Relaxed structures: Cmcm Nb2B3(010) on P63/mcm Ti5Si3(10-11)

6 cells of Nb2B3(010) on 1 of Ti5Si3(10-11), with [20-1] along [1-210]; the film is strained by +2.7% and −3.7% in the plane and +0.2% along its normal. The learned potential PET-MAD placed the film on the substrate, for up to three pairs of terminations. DFT then relaxed up to 6 Å on each side of the interface, with the rest of the substrate held and the rest of the film rigid, and the same atoms of each slab alone.

The interface (72 B, 48 Nb, 18 Si and 30 Ti atoms), relaxed in r2SCAN+rVV10:
168
Lattice="7.44 0 0 3.72 8.2195 0 0 0 44.8" pbc="T T F"
Ti 3.822 6.325 7.268
Si 5.296 4.081 7.42
Si 6.769 0.535 7.603
Ti 1.873 0.364 7.807
Ti 7.56 3.048 7.773
Si 8.889 5.218 8.027
Ti 4.697 1.747 8.625
Ti 6.547 5.961 8.712
Si 2.264 2.45 9.172
Ti 3.659 4.687 9.223
Ti 9.287 7.189 9.538
Si 4.495 7.132 9.633
Ti 7.446 1.443 9.929
Si 5.996 3.623 9.899
Ti 2.792 0.172 10.584
Ti 8.374 4.308 10.567
Si 5.184 0.898 11.148
Ti 3.745 3.089 11.218
Ti 5.594 5.53 11.59
Si 2.925 5.567 11.563
Ti 3.713 8.043 11.93
Si 1.47 2.001 11.988
Ti 6.51 2.698 12.562
Ti 8.37 6.808 12.562
Si 5.985 7.529 13.161
Ti 3.708 1.515 13.262
Si 4.536 3.99 13.51
Ti 1.854 3.953 13.586
Ti 3.694 6.452 13.896
Si 5.974 0.418 13.977
Ti 0.92 1.153 14.572
Ti 6.5 5.214 14.607
Si 8.895 5.877 15.225
Ti 7.478 8.057 15.233
Ti 5.571 2.404 15.491
Si 2.942 2.264 15.726
Ti 3.782 4.793 15.816
Si 5.199 7.108 15.938
Ti 8.332 3.535 16.516
Ti 10.252 7.797 16.508
Si 5.931 4.25 17.258
Ti 7.356 6.461 17.405
Si 4.479 0.839 17.475
Si 9.649 5.444 17.612
Ti 1.919 0.718 17.831
Ti 3.607 3.303 18.103
Ti 6.599 1.972 18.252
Ti 4.573 6.224 18.303
Nb 4.299 1.352 20.032
Nb 8.657 2.799 19.989
Nb 5.612 4.166 19.991
Nb 7.393 0.021 20.055
Nb 9.86 5.528 20.085
Nb 6.751 6.922 20.065
B 6.474 2.092 20.739
B 3.405 3.456 20.73
B 2.106 0.738 20.77
B 4.609 6.194 20.774
B 7.717 4.836 20.855
B 8.94 7.567 20.876
B 5.859 0.726 21.731
B 2.747 2.1 21.684
B 7.107 3.451 21.711
B 4.007 4.818 21.692
B 5.228 7.578 21.71
B 8.315 6.208 21.757
Nb 8.02 1.412 22.643
Nb 4.934 2.772 22.627
Nb 3.681 0.044 22.68
Nb 9.268 4.144 22.661
Nb 6.156 5.517 22.66
Nb 10.498 6.887 22.668
B 5.856 0.728 23.539
B 2.754 2.096 23.525
B 7.091 3.458 23.533
B 3.999 4.823 23.525
B 5.231 7.574 23.531
B 8.331 6.201 23.553
B 2.129 0.727 24.428
B 6.474 2.094 24.431
B 3.378 3.459 24.427
B 7.713 4.827 24.431
B 4.614 6.199 24.43
B 8.954 7.575 24.434
Nb 7.404 0.037 25.311
Nb 4.304 1.407 25.311
Nb 8.644 2.777 25.311
Nb 5.544 4.146 25.311
Nb 9.884 5.516 25.311
Nb 6.784 6.886 25.311
B 2.133 0.723 26.235
B 6.473 2.093 26.235
B 3.373 3.463 26.235
B 7.713 4.833 26.235
B 4.613 6.202 26.235
B 8.953 7.572 26.235
B 5.853 0.723 27.194
B 2.753 2.093 27.194
B 7.093 3.463 27.194
B 3.993 4.833 27.194
B 8.333 6.203 27.194
B 5.233 7.573 27.194
Nb 3.682 0.038 27.914
Nb 8.022 1.408 27.914
Nb 4.922 2.778 27.914
Nb 9.262 4.148 27.914
Nb 6.162 5.518 27.914
Nb 10.502 6.888 27.914
Nb 5.852 0.722 29.794
Nb 2.752 2.092 29.794
Nb 7.092 3.462 29.794
Nb 3.992 4.832 29.794
Nb 8.332 6.202 29.794
Nb 5.232 7.572 29.794
B 3.683 0.039 30.514
B 8.023 1.409 30.514
B 4.923 2.779 30.514
B 9.263 4.149 30.514
B 6.163 5.519 30.514
B 10.503 6.888 30.514
B 7.403 0.038 31.472
B 4.303 1.408 31.472
B 8.643 2.778 31.472
B 5.543 4.148 31.472
B 9.883 5.518 31.472
B 6.783 6.888 31.472
Nb 2.135 0.722 32.397
Nb 6.475 2.092 32.397
Nb 3.374 3.462 32.397
Nb 7.715 4.832 32.397
Nb 4.615 6.202 32.397
Nb 8.954 7.572 32.397
B 7.404 0.039 33.261
B 4.303 1.409 33.261
B 8.643 2.779 33.261
B 5.543 4.149 33.261
B 9.884 5.519 33.261
B 6.784 6.889 33.261
B 3.683 0.038 34.162
B 8.023 1.408 34.162
B 4.923 2.778 34.162
B 9.263 4.148 34.162
B 6.163 5.518 34.162
B 10.503 6.888 34.162
Nb 5.854 0.723 35.036
Nb 2.754 2.093 35.036
Nb 7.094 3.463 35.036
Nb 3.994 4.833 35.036
Nb 8.334 6.203 35.036
Nb 5.234 7.573 35.036
B 3.683 0.038 35.962
B 8.023 1.408 35.962
B 4.923 2.778 35.962
B 9.263 4.148 35.962
B 6.163 5.518 35.962
B 10.503 6.888 35.962
B 7.403 0.04 36.898
B 4.303 1.41 36.898
B 8.643 2.78 36.898
B 5.543 4.15 36.898
B 9.883 5.52 36.898
B 6.783 6.89 36.898
Nb 2.135 0.724 37.596
Nb 6.475 2.094 37.596
Nb 3.375 3.464 37.596
Nb 7.715 4.834 37.596
Nb 4.615 6.204 37.596
Nb 8.955 7.574 37.596

The slab of P63/mcm Ti5Si3(10-11) alone (18 Si and 30 Ti atoms), relaxed in r2SCAN+rVV10:
48
Lattice="7.44 0 0 3.72 8.2195 0 0 0 25.6" pbc="T T F"
Ti 3.822 6.325 7.281
Si 5.296 4.081 7.433
Si 6.769 0.535 7.616
Ti 1.873 0.364 7.819
Ti 7.56 3.048 7.786
Si 8.889 5.218 8.039
Ti 4.697 1.747 8.638
Ti 6.547 5.961 8.724
Si 2.264 2.45 9.184
Ti 3.659 4.687 9.235
Si 4.495 7.132 9.646
Ti 9.287 7.189 9.55
Ti 7.446 1.443 9.941
Si 5.996 3.623 9.912
Ti 2.792 0.172 10.596
Ti 8.374 4.308 10.58
Si 5.184 0.898 11.161
Ti 3.745 3.089 11.231
Ti 5.594 5.53 11.603
Si 2.925 5.567 11.576
Ti 3.713 8.043 11.943
Si 1.47 2.001 12
Ti 6.51 2.698 12.574
Ti 8.37 6.808 12.575
Ti 3.72 1.489 13.245
Si 5.981 7.517 13.177
Ti 1.859 3.979 13.587
Si 4.526 3.959 13.579
Ti 3.702 6.429 13.906
Si 5.972 0.389 14.023
Ti 0.92 1.148 14.582
Ti 6.514 5.206 14.6
Si 8.89 5.929 15.209
Ti 7.444 8.105 15.261
Si 2.947 2.381 15.584
Ti 5.589 2.376 15.577
Ti 3.76 4.841 15.917
Si 5.187 7.047 15.939
Ti 8.39 3.625 16.539
Ti 10.228 7.75 16.596
Si 5.962 4.299 17.285
Ti 1.863 0.821 17.404
Ti 7.379 6.472 17.367
Si 4.478 0.795 17.642
Ti 3.63 3.227 17.966
Si 9.684 5.44 17.966
Ti 6.712 1.939 18.136
Ti 4.593 6.271 18.311

The strained slab of Cmcm Nb2B3(010) alone (72 B and 48 Nb atoms), relaxed in r2SCAN+rVV10:
120
Lattice="7.44 0 0 3.72 8.2195 0 0 0 30.72" pbc="T T F"
Nb 7.4 0.03 6.598
Nb 4.3 1.4 6.598
Nb 8.64 2.77 6.598
Nb 5.54 4.14 6.598
Nb 9.88 5.51 6.598
Nb 6.78 6.88 6.598
B 2.13 0.715 7.289
B 6.47 2.085 7.289
B 3.37 3.455 7.289
B 7.71 4.825 7.289
B 4.61 6.195 7.289
B 8.95 7.564 7.289
B 5.85 0.715 8.196
B 2.75 2.085 8.196
B 7.09 3.455 8.196
B 3.99 4.825 8.196
B 8.33 6.195 8.196
B 5.23 7.565 8.196
Nb 3.68 0.03 9.145
Nb 8.02 1.4 9.145
Nb 4.92 2.77 9.145
Nb 9.26 4.14 9.145
Nb 6.16 5.51 9.145
Nb 10.5 6.88 9.145
B 5.85 0.715 10.042
B 2.75 2.085 10.042
B 7.09 3.455 10.042
B 3.99 4.825 10.042
B 8.33 6.195 10.042
B 5.23 7.564 10.042
B 2.13 0.715 10.93
B 6.47 2.085 10.93
B 3.37 3.455 10.93
B 7.71 4.825 10.93
B 4.61 6.195 10.93
B 8.95 7.565 10.93
Nb 7.4 0.03 11.817
Nb 4.3 1.4 11.817
Nb 8.64 2.77 11.817
Nb 5.54 4.139 11.817
Nb 9.88 5.509 11.817
Nb 6.78 6.879 11.817
B 2.129 0.716 12.741
B 6.469 2.086 12.741
B 3.369 3.456 12.741
B 7.709 4.826 12.741
B 4.609 6.196 12.741
B 8.949 7.566 12.741
B 5.848 0.716 13.7
B 2.748 2.086 13.7
B 7.088 3.456 13.7
B 3.988 4.826 13.7
B 8.328 6.196 13.7
B 5.228 7.566 13.7
Nb 3.678 0.031 14.421
Nb 8.018 1.401 14.421
Nb 4.918 2.771 14.421
Nb 9.258 4.141 14.421
Nb 6.158 5.511 14.421
Nb 10.498 6.881 14.421
Nb 5.847 0.715 16.3
Nb 2.747 2.085 16.3
Nb 7.087 3.455 16.3
Nb 3.987 4.825 16.3
Nb 8.327 6.195 16.3
Nb 5.227 7.565 16.3
B 3.678 0.032 17.02
B 8.018 1.402 17.02
B 4.918 2.772 17.02
B 9.258 4.142 17.02
B 6.158 5.511 17.02
B 10.498 6.881 17.02
B 7.399 0.031 17.979
B 4.299 1.401 17.979
B 8.639 2.771 17.979
B 5.539 4.141 17.979
B 9.879 5.511 17.979
B 6.779 6.881 17.979
Nb 2.13 0.715 18.903
Nb 6.47 2.085 18.903
Nb 3.37 3.455 18.903
Nb 7.71 4.825 18.903
Nb 4.61 6.195 18.903
Nb 8.95 7.565 18.903
B 7.399 0.032 19.767
B 4.299 1.402 19.767
B 8.639 2.772 19.767
B 5.539 4.142 19.767
B 9.879 5.512 19.767
B 6.779 6.882 19.767
B 3.679 0.031 20.668
B 8.019 1.401 20.668
B 4.919 2.771 20.668
B 9.259 4.141 20.668
B 6.159 5.511 20.668
B 10.499 6.88 20.668
Nb 5.85 0.716 21.543
Nb 2.75 2.086 21.543
Nb 7.09 3.456 21.543
Nb 3.99 4.826 21.543
Nb 8.33 6.196 21.543
Nb 5.23 7.566 21.543
B 3.679 0.031 22.468
B 8.019 1.401 22.468
B 4.919 2.771 22.468
B 9.259 4.141 22.468
B 6.159 5.511 22.468
B 10.499 6.881 22.468
B 7.399 0.033 23.404
B 4.299 1.403 23.404
B 8.639 2.773 23.404
B 5.539 4.143 23.404
B 9.879 5.513 23.404
B 6.779 6.883 23.404
Nb 2.13 0.717 24.102
Nb 6.47 2.087 24.102
Nb 3.37 3.457 24.102
Nb 7.71 4.827 24.102
Nb 4.61 6.197 24.102
Nb 8.95 7.567 24.102

The interface (72 B, 48 Nb, 18 Si and 30 Ti atoms), relaxed in r2SCAN+rVV10:
168
Lattice="7.44 0 0 3.72 8.2195 0 0 0 43.2" pbc="T T F"
Ti 2.867 3.226 6.514
Ti 8.175 7.548 6.681
Si 5.199 4.103 6.922
Ti 3.834 6.309 6.898
Si 6.68 0.494 7.222
Ti 1.885 0.514 7.453
Ti 7.504 3.029 7.47
Si 8.935 5.2 7.585
Ti 4.647 1.757 8.262
Ti 6.514 5.914 8.326
Si 2.248 2.502 8.9
Ti 3.691 4.692 8.945
Si 4.511 7.136 9.275
Ti 9.297 7.146 9.258
Ti 7.437 1.421 9.586
Si 5.991 3.591 9.633
Ti 2.803 0.171 10.25
Ti 8.361 4.318 10.262
Si 5.186 0.901 10.828
Ti 3.737 3.086 10.94
Ti 5.587 5.538 11.259
Si 2.917 5.552 11.264
Ti 3.72 8.021 11.581
Si 1.459 1.98 11.679
Ti 6.51 2.698 12.248
Ti 8.37 6.808 12.248
Ti 3.715 1.423 12.93
Si 5.981 7.485 12.95
Ti 1.858 3.986 13.226
Si 4.545 3.875 13.35
Ti 3.707 6.356 13.503
Si 5.952 0.329 13.722
Ti 0.855 1.267 14.175
Ti 6.512 5.183 14.412
Si 8.933 5.995 14.747
Si 2.926 2.449 15.159
Ti 7.489 8.172 15.207
Si 5.152 7.234 15.305
Ti 5.686 2.239 15.389
Ti 3.919 4.873 15.678
Ti 10.318 7.59 16.207
Ti 8.562 3.879 16.281
Si 6.099 4.152 17.034
Ti 1.135 1.238 17.143
Ti 3.761 2.757 17.51
Ti 5.948 6.751 17.511
Si 4.77 0.198 17.621
Si 2.64 5.37 17.803
Nb 6.063 2.051 19.11
Nb 4.806 4.764 19.245
Nb 7.916 6.083 19.212
Nb 3.543 7.526 19.171
Nb 2.923 0.651 19.289
Nb 1.688 3.387 19.257
B 0.756 1.34 19.927
B 3.873 2.712 19.986
B 6.977 4.072 20.043
B 2.662 5.454 20.014
B 5.724 6.811 19.963
B 8.834 8.195 20
B 4.52 1.351 20.901
B 7.582 2.693 20.898
B 3.25 4.074 20.925
B 6.358 5.448 20.915
B 9.456 6.824 20.897
B 5.085 8.182 20.903
Nb 6.661 0.653 21.816
Nb 2.313 2.018 21.838
Nb 5.435 3.393 21.831
Nb 4.182 6.139 21.835
Nb 7.281 7.494 21.838
Nb 8.526 4.77 21.851
B 4.495 1.339 22.718
B 7.592 2.703 22.725
B 3.258 4.077 22.726
B 6.351 5.45 22.729
B 9.457 6.82 22.719
B 5.109 8.187 22.719
B 0.768 1.334 23.621
B 3.875 2.705 23.618
B 6.974 4.076 23.621
B 2.637 5.449 23.621
B 5.733 6.819 23.621
B 8.837 8.19 23.614
Nb 2.944 0.653 24.509
Nb 6.044 2.023 24.509
Nb 1.704 3.393 24.509
Nb 4.804 4.763 24.509
Nb 7.904 6.133 24.509
Nb 3.564 7.503 24.509
B 0.773 1.337 25.433
B 3.873 2.707 25.433
B 6.973 4.077 25.433
B 2.633 5.447 25.433
B 5.733 6.817 25.433
B 8.833 8.187 25.433
B 4.493 1.337 26.391
B 7.593 2.707 26.391
B 3.253 4.077 26.391
B 6.353 5.447 26.391
B 9.453 6.816 26.391
B 5.113 8.186 26.391
Nb 6.662 0.652 27.112
Nb 2.322 2.022 27.112
Nb 5.422 3.392 27.112
Nb 8.522 4.762 27.112
Nb 4.182 6.132 27.112
Nb 7.282 7.502 27.112
Nb 4.492 1.337 28.992
Nb 7.592 2.707 28.992
Nb 3.252 4.077 28.992
Nb 6.352 5.447 28.992
Nb 9.452 6.817 28.992
Nb 5.112 8.187 28.992
B 6.662 0.651 29.712
B 2.322 2.021 29.712
B 5.422 3.391 29.712
B 8.522 4.761 29.712
B 4.182 6.131 29.712
B 7.282 7.501 29.712
B 2.943 0.652 30.67
B 6.043 2.022 30.67
B 1.703 3.392 30.67
B 4.803 4.761 30.67
B 7.903 6.131 30.67
B 3.563 7.501 30.67
Nb 0.774 1.338 31.595
Nb 3.875 2.708 31.595
Nb 6.974 4.077 31.595
Nb 2.635 5.447 31.595
Nb 5.735 6.817 31.595
Nb 8.834 8.187 31.595
B 2.943 0.651 32.459
B 6.043 2.021 32.459
B 1.704 3.391 32.459
B 4.804 4.761 32.459
B 7.903 6.13 32.459
B 3.564 7.5 32.459
B 6.663 0.652 33.36
B 2.323 2.022 33.36
B 5.423 3.392 33.36
B 8.523 4.762 33.36
B 4.183 6.132 33.36
B 7.283 7.502 33.36
Nb 4.494 1.337 34.234
Nb 7.594 2.707 34.234
Nb 3.254 4.076 34.234
Nb 6.354 5.446 34.234
Nb 9.454 6.816 34.234
Nb 5.114 8.186 34.234
B 6.663 0.651 35.16
B 2.323 2.021 35.16
B 5.423 3.391 35.16
B 8.523 4.761 35.16
B 4.183 6.131 35.16
B 7.283 7.501 35.16
B 2.943 0.65 36.096
B 6.043 2.02 36.096
B 1.703 3.39 36.096
B 4.803 4.76 36.096
B 7.903 6.13 36.096
B 3.563 7.5 36.096
Nb 0.775 1.336 36.794
Nb 3.875 2.706 36.794
Nb 6.975 4.076 36.794
Nb 2.635 5.446 36.794
Nb 5.735 6.815 36.794
Nb 8.835 8.185 36.794

The slab of P63/mcm Ti5Si3(10-11) alone (18 Si and 30 Ti atoms), relaxed in r2SCAN+rVV10:
48
Lattice="7.44 0 0 3.72 8.2195 0 0 0 25.6" pbc="T T F"
Ti 2.867 3.226 7.285
Ti 8.175 7.548 7.452
Si 5.199 4.103 7.693
Ti 3.834 6.309 7.669
Si 6.68 0.494 7.993
Ti 1.885 0.514 8.224
Ti 7.504 3.029 8.24
Si 8.935 5.2 8.356
Ti 4.647 1.757 9.033
Ti 6.514 5.914 9.097
Si 2.248 2.502 9.671
Ti 3.691 4.692 9.716
Si 4.511 7.136 10.046
Ti 9.297 7.146 10.029
Ti 7.437 1.421 10.357
Si 5.991 3.591 10.404
Ti 2.803 0.171 11.021
Ti 8.361 4.318 11.033
Si 5.186 0.901 11.599
Ti 3.737 3.086 11.711
Ti 5.587 5.538 12.03
Si 2.917 5.552 12.034
Ti 3.72 8.021 12.352
Si 1.459 1.98 12.45
Ti 6.51 2.698 13.019
Ti 8.37 6.808 13.019
Si 5.968 7.507 13.624
Ti 3.717 1.468 13.673
Ti 1.848 3.985 14.007
Si 4.519 3.936 14.063
Si 5.985 0.417 14.431
Ti 3.685 6.423 14.377
Ti 0.938 1.149 15.02
Ti 6.525 5.201 15.053
Si 8.888 5.876 15.707
Ti 7.461 8.09 15.691
Si 2.962 2.416 15.969
Ti 5.598 2.311 16.09
Ti 3.794 4.867 16.405
Si 5.177 7.086 16.41
Ti 8.343 3.577 16.901
Ti 10.159 7.765 16.936
Si 5.995 4.274 17.62
Ti 1.854 0.955 17.778
Ti 7.323 6.448 17.802
Si 4.385 0.784 18.039
Si 9.581 5.452 18.201
Ti 3.655 3.211 18.355

The interface (72 B, 48 Nb, 18 Si and 30 Ti atoms), relaxed in r2SCAN+rVV10:
168
Lattice="7.44 0 0 3.72 8.2195 0 0 0 44.8" pbc="T T F"
Ti 2.866 3.259 7.201
Si 5.217 4.114 7.607
Ti 3.793 6.278 7.584
Si 6.757 0.484 7.983
Ti 1.908 0.522 8.113
Ti 7.508 2.988 8.135
Si 8.925 5.137 8.31
Ti 4.654 1.768 8.949
Ti 6.512 5.917 9.034
Si 2.257 2.509 9.572
Ti 3.71 4.706 9.636
Ti 9.277 7.146 9.88
Si 4.494 7.165 9.927
Ti 7.446 1.442 10.289
Si 5.993 3.596 10.312
Ti 2.786 0.176 10.929
Ti 8.36 4.325 10.941
Si 5.179 0.892 11.496
Ti 3.739 3.089 11.617
Ti 5.585 5.545 11.931
Si 2.915 5.565 11.935
Ti 3.715 8.032 12.269
Si 1.464 1.993 12.361
Ti 6.51 2.698 12.923
Ti 8.37 6.808 12.923
Ti 3.718 1.452 13.591
Si 5.971 7.486 13.58
Ti 1.866 3.982 13.893
Si 4.523 3.891 14.031
Ti 3.694 6.377 14.216
Si 5.98 0.383 14.376
Ti 0.898 1.205 14.872
Ti 6.519 5.144 15.017
Si 8.93 5.923 15.459
Ti 7.49 8.205 15.684
Si 2.922 2.459 15.842
Ti 5.621 2.29 16.09
Si 5.187 7.147 16.084
Ti 3.85 4.846 16.396
Ti 8.401 3.681 16.944
Ti 10.243 7.674 16.9
Ti 7.383 6.34 17.457
Ti 1.456 0.955 17.677
Si 5.995 4.059 18.029
Si 4.493 0.445 18.168
Ti 3.486 2.814 18.315
Si 9.779 5.337 18.535
Ti 4.934 6.529 18.491
Nb 5.65 1.903 20.037
Nb 2.553 0.472 20.114
Nb 8.728 3.26 20.085
Nb 7.438 5.921 20.103
Nb 10.511 7.428 20.087
Nb 4.37 4.605 20.207
B 7.806 1.209 20.871
B 3.44 2.554 20.859
B 6.546 3.926 20.949
B 9.637 5.313 20.917
B 5.28 6.681 20.891
B 8.397 8.046 20.941
B 4.083 1.212 21.797
B 7.182 2.563 21.798
B 2.8 3.925 21.815
B 5.915 5.304 21.833
B 9.011 6.676 21.811
B 4.671 8.051 21.798
Nb 6.237 0.52 22.729
Nb 1.895 1.884 22.725
Nb 5.002 3.242 22.74
Nb 8.09 4.624 22.747
Nb 3.737 5.999 22.743
Nb 6.844 7.36 22.733
B 4.061 1.198 23.622
B 7.165 2.565 23.631
B 2.824 3.934 23.627
B 5.916 5.31 23.634
B 9.022 6.676 23.63
B 4.679 8.048 23.623
B 7.782 1.197 24.524
B 3.441 2.564 24.525
B 6.541 3.935 24.525
B 9.64 5.304 24.527
B 5.298 6.678 24.526
B 8.403 8.048 24.521
Nb 2.512 0.511 25.412
Nb 5.612 1.881 25.412
Nb 8.712 3.251 25.412
Nb 4.372 4.621 25.412
Nb 7.472 5.991 25.412
Nb 10.572 7.361 25.412
B 7.78 1.195 26.335
B 3.44 2.565 26.335
B 6.54 3.935 26.335
B 9.64 5.305 26.335
B 5.3 6.675 26.335
B 8.4 8.045 26.335
B 4.06 1.195 27.294
B 7.16 2.565 27.294
B 2.82 3.935 27.294
B 5.92 5.305 27.294
B 9.02 6.675 27.294
B 4.68 8.045 27.294
Nb 6.229 0.51 28.015
Nb 1.889 1.88 28.015
Nb 4.989 3.25 28.015
Nb 8.089 4.62 28.015
Nb 3.749 5.99 28.015
Nb 6.849 7.36 28.015
Nb 4.059 1.196 29.895
Nb 7.159 2.566 29.895
Nb 2.819 3.936 29.895
Nb 5.919 5.305 29.895
Nb 9.019 6.675 29.895
Nb 4.679 8.045 29.895
B 6.23 0.509 30.615
B 1.89 1.879 30.615
B 4.99 3.249 30.615
B 8.09 4.619 30.615
B 3.75 5.989 30.615
B 6.85 7.359 30.615
B 2.511 0.51 31.573
B 5.611 1.88 31.573
B 8.711 3.25 31.573
B 4.371 4.62 31.573
B 7.471 5.99 31.573
B 10.571 7.36 31.573
Nb 7.782 1.196 32.498
Nb 3.442 2.566 32.498
Nb 6.542 3.936 32.498
Nb 9.642 5.306 32.498
Nb 5.302 6.676 32.498
Nb 8.402 8.046 32.498
B 2.511 0.509 33.362
B 5.611 1.879 33.362
B 8.711 3.249 33.362
B 4.371 4.619 33.362
B 7.471 5.989 33.362
B 10.571 7.359 33.362
B 6.231 0.51 34.263
B 1.891 1.88 34.263
B 4.991 3.25 34.263
B 8.091 4.62 34.263
B 3.751 5.99 34.263
B 6.851 7.36 34.263
Nb 4.061 1.195 35.137
Nb 7.161 2.565 35.137
Nb 2.821 3.935 35.137
Nb 5.921 5.305 35.137
Nb 9.021 6.675 35.137
Nb 4.681 8.045 35.137
B 6.231 0.51 36.063
B 1.891 1.88 36.063
B 4.991 3.25 36.063
B 8.091 4.62 36.063
B 3.751 5.989 36.063
B 6.851 7.359 36.063
B 2.51 0.508 36.998
B 5.611 1.878 36.998
B 8.711 3.248 36.998
B 4.37 4.618 36.998
B 7.471 5.988 36.998
B 10.57 7.358 36.998
Nb 7.782 1.194 37.697
Nb 3.442 2.564 37.697
Nb 6.542 3.934 37.697
Nb 9.642 5.304 37.697
Nb 5.302 6.674 37.697
Nb 8.402 8.044 37.697

The slab of P63/mcm Ti5Si3(10-11) alone (18 Si and 30 Ti atoms), relaxed in r2SCAN+rVV10:
48
Lattice="7.44 0 0 3.72 8.2195 0 0 0 25.6" pbc="T T F"
Ti 2.866 3.259 7.072
Si 5.217 4.114 7.479
Ti 3.793 6.278 7.455
Si 6.757 0.484 7.854
Ti 1.908 0.522 7.984
Ti 7.508 2.988 8.007
Si 8.925 5.137 8.182
Ti 4.654 1.768 8.82
Ti 6.512 5.917 8.905
Si 2.257 2.509 9.443
Ti 3.71 4.706 9.507
Ti 9.277 7.146 9.752
Si 4.494 7.165 9.798
Ti 7.446 1.442 10.161
Si 5.993 3.596 10.183
Ti 2.786 0.176 10.8
Ti 8.36 4.325 10.813
Si 5.179 0.892 11.368
Ti 3.739 3.089 11.488
Ti 5.585 5.545 11.802
Si 2.915 5.565 11.806
Ti 3.715 8.032 12.141
Si 1.464 1.993 12.233
Ti 6.51 2.698 12.795
Ti 8.37 6.808 12.795
Si 5.976 7.519 13.374
Ti 3.718 1.488 13.479
Ti 1.863 3.971 13.818
Si 4.535 3.957 13.807
Ti 3.697 6.43 14.122
Si 5.983 0.414 14.239
Ti 0.941 1.125 14.802
Ti 6.528 5.207 14.786
Si 8.892 5.928 15.44
Ti 7.436 8.09 15.458
Si 2.949 2.344 15.857
Ti 5.609 2.381 15.863
Ti 3.715 4.83 16.12
Si 5.184 7.004 16.173
Ti 8.369 3.626 16.711
Ti 10.22 7.759 16.794
Si 5.961 4.408 17.4
Ti 1.782 0.788 17.624
Ti 7.385 6.542 17.603
Si 4.369 0.853 17.781
Ti 3.692 3.272 18.189
Si 9.638 5.407 18.165
Ti 4.566 6.252 18.534
